Relaxed structures from a DFT study of the gas-phase insertion SiH3CH3 + SiH2 → CH3SiH2SiH3

They can include metastable forms and fragments. Learned potentials proposed many of the starting structures.

The reactants' complex (1 C, 8 H and 2 Si atoms, singlet), relaxed in ωB97X-D3(BJ):
11
pbc="F F F"
C 1.589 0.256 -0.211
H 2.419 -0.203 -0.772
H 1.887 0.391 0.838
H 1.393 1.249 -0.645
Si 0.067 -0.805 -0.346
H -0.085 -1.252 -1.762
H 0.014 -2.01 0.511
H -1.339 -0.049 -0.405
Si -1.429 0.597 1.218
H -2.801 -0.034 1.14
H -1.714 1.859 0.433
